Relaxed crystal structures

Th5GeSe4 (Immm), relaxed in r2SCAN:
{"group": "Immm", "cell": {"a": 4.285, "b": 5.97, "c": 20.869}, "sites": [["Th", "2a", 0, 0, 0], ["Th", "4i", 0, 0, 0.2013], ["Th", "4i", 0, 0, 0.4018], ["Ge", "2d", 0.5, 0, 0.5], ["Se", "4j", 0.5, 0, 0.1005], ["Se", "4j", 0.5, 0, 0.2999]]}

Th5GeAs4 (Immm), relaxed in r2SCAN:
{"group": "Immm", "cell": {"a": 4.266, "b": 6.026, "c": 21.325}, "sites": [["Th", "2a", 0, 0, 0], ["Th", "4i", 0, 0, 0.1999], ["Th", "4i", 0, 0, 0.4006], ["Ge", "2d", 0.5, 0, 0.5], ["As", "4j", 0.5, 0, 0.1004], ["As", "4j", 0.5, 0, 0.2997]]}

CaTh4Bi5 (Immm), relaxed in r2SCAN:
{"group": "Immm", "cell": {"a": 4.591, "b": 6.486, "c": 23.014}, "sites": [["Ca", "2a", 0, 0, 0], ["Th", "4i", 0, 0, 0.201], ["Th", "4i", 0, 0, 0.4004], ["Bi", "2d", 0.5, 0, 0.5], ["Bi", "4j", 0.5, 0, 0.0998], ["Bi", "4j", 0.5, 0, 0.3008]]}

CaTh4As5 (Immm), relaxed in r2SCAN:
{"group": "Immm", "cell": {"a": 4.255, "b": 6.005, "c": 21.27}, "sites": [["Ca", "2a", 0, 0, 0], ["Th", "4i", 0, 0, 0.2005], ["Th", "4i", 0, 0, 0.4008], ["As", "2d", 0.5, 0, 0.5], ["As", "4j", 0.5, 0, 0.1008], ["As", "4j", 0.5, 0, 0.3008]]}
